Relaxed structures: P63/mmc Ti(10-10) on Fm-3m NaBr(100)

4 cells of Ti(10-10) on 3 of NaBr(100), with [1-210] along [001]; the film is strained by +0.5% and −4.7% in the plane and +2.5% along its normal. The learned potential PET-MAD placed the film on the substrate, for up to three pairs of terminations. DFT then relaxed up to 6 Å on each side of the interface, with the rest of the substrate held and the rest of the film rigid, and the same atoms of each slab alone.

The interface (Br21Na21Ti40), relaxed in r2SCAN+rVV10:
82
Lattice="4.165 4.165 0 -8.3299 4.165 0 0 0 44.8" pbc="T T F"
Br -2.081 2.077 6.554
Br -6.246 6.242 6.554
Br -2.081 6.242 6.554
Na -4.162 4.162 6.684
Na 0.003 4.162 6.684
Na -4.162 8.327 6.684
Na -2.074 2.085 9.545
Na -6.239 6.25 9.545
Na -2.074 6.25 9.545
Br -4.165 4.162 9.582
Br 0 4.162 9.582
Br -4.165 8.327 9.582
Na 0 0 12.515
Br -2.083 2.083 12.515
Br 2.083 2.083 12.515
Na -4.165 4.165 12.515
Na 0 4.165 12.515
Br -2.082 6.247 12.515
Br 0 0 15.46
Na -2.083 2.083 15.46
Na 2.083 2.083 15.46
Br -4.165 4.165 15.46
Br 0 4.165 15.46
Na -2.082 6.247 15.46
Na 0 0 18.405
Br -2.083 2.083 18.405
Br 2.083 2.083 18.405
Na -4.165 4.165 18.405
Na 0 4.165 18.405
Br -2.082 6.247 18.405
Na 2.075 2.079 21.269
Na -2.119 2.111 21.382
Br 0.022 4.136 21.359
Br -4.194 4.189 21.357
Na -2.051 6.211 21.366
Br -4.169 8.324 21.392
Br 2.066 2.072 24.193
Br -2.246 2.235 24.329
Br -1.929 6.091 24.309
Na -4.14 8.277 24.308
Na 0.099 4.053 24.424
Na -4.276 4.273 24.407
Ti 2.064 2.095 26.885
Ti -2.947 2.943 27.017
Ti -1.273 5.414 27.006
Ti -0.048 0.035 27.469
Ti -0.454 2.685 28.038
Ti -5.699 3.753 28.026
Ti 1.463 4.604 28.027
Ti -3.768 5.683 28.016
Ti -4.194 2.101 29.568
Ti -2.111 4.189 29.57
Ti 1.085 1.133 29.693
Ti 3.023 3.07 29.695
Ti -1.579 1.57 30.491
Ti -2.643 6.8 30.497
Ti 0.459 3.697 30.642
Ti -4.682 4.669 30.635
Ti -0.03 0.017 32.226
Ti 2.052 2.099 32.226
Ti -3.154 3.141 32.226
Ti -1.071 5.223 32.226
Ti -0.549 2.621 33.196
Ti -5.755 3.662 33.196
Ti 1.533 4.703 33.196
Ti -3.673 5.745 33.196
Ti 1.006 1.056 34.804
Ti 3.088 3.139 34.804
Ti -2.118 4.18 34.804
Ti -0.035 6.262 34.804
Ti -1.597 1.577 35.773
Ti 0.486 3.66 35.773
Ti -4.72 4.701 35.773
Ti -2.638 6.783 35.773
Ti 2.034 2.078 37.34
Ti -3.172 3.119 37.34
Ti 4.117 4.161 37.34
Ti -1.09 5.202 37.34
Ti -0.566 2.606 38.264
Ti -5.772 3.648 38.264
Ti 1.516 4.689 38.264
Ti -3.69 5.73 38.264

The strained slab of P63/mmc Ti(10-10) alone (Ti40), relaxed in r2SCAN+rVV10:
40
Lattice="4.165 4.165 0 -8.3299 4.165 0 0 0 25.6" pbc="T T F"
Ti 2.02 2.061 7.21
Ti -3.178 3.108 7.209
Ti 4.115 4.154 7.209
Ti -1.099 5.189 7.207
Ti -0.59 2.575 8.105
Ti -5.795 3.614 8.107
Ti 1.493 4.657 8.111
Ti -3.714 5.699 8.111
Ti 1.01 1.052 9.731
Ti 3.093 3.135 9.732
Ti -2.113 4.176 9.73
Ti -0.032 6.258 9.731
Ti -1.599 1.566 10.681
Ti 0.484 3.649 10.682
Ti -4.722 4.69 10.679
Ti -2.64 6.772 10.682
Ti 2.052 2.093 12.316
Ti -3.154 3.134 12.316
Ti 4.135 4.176 12.316
Ti -1.071 5.217 12.316
Ti -0.549 2.614 13.286
Ti -5.755 3.656 13.286
Ti 1.533 4.697 13.286
Ti -3.673 5.738 13.286
Ti 1.006 1.05 14.893
Ti 3.088 3.132 14.893
Ti -2.118 4.173 14.893
Ti -0.035 6.256 14.893
Ti -1.597 1.571 15.863
Ti 0.486 3.653 15.863
Ti -4.72 4.695 15.863
Ti -2.638 6.777 15.863
Ti 2.034 2.072 17.429
Ti -3.172 3.113 17.429
Ti 4.117 4.154 17.429
Ti -1.089 5.195 17.429
Ti -0.566 2.6 18.354
Ti -5.772 3.641 18.354
Ti 1.517 4.683 18.354
Ti -3.69 5.724 18.354
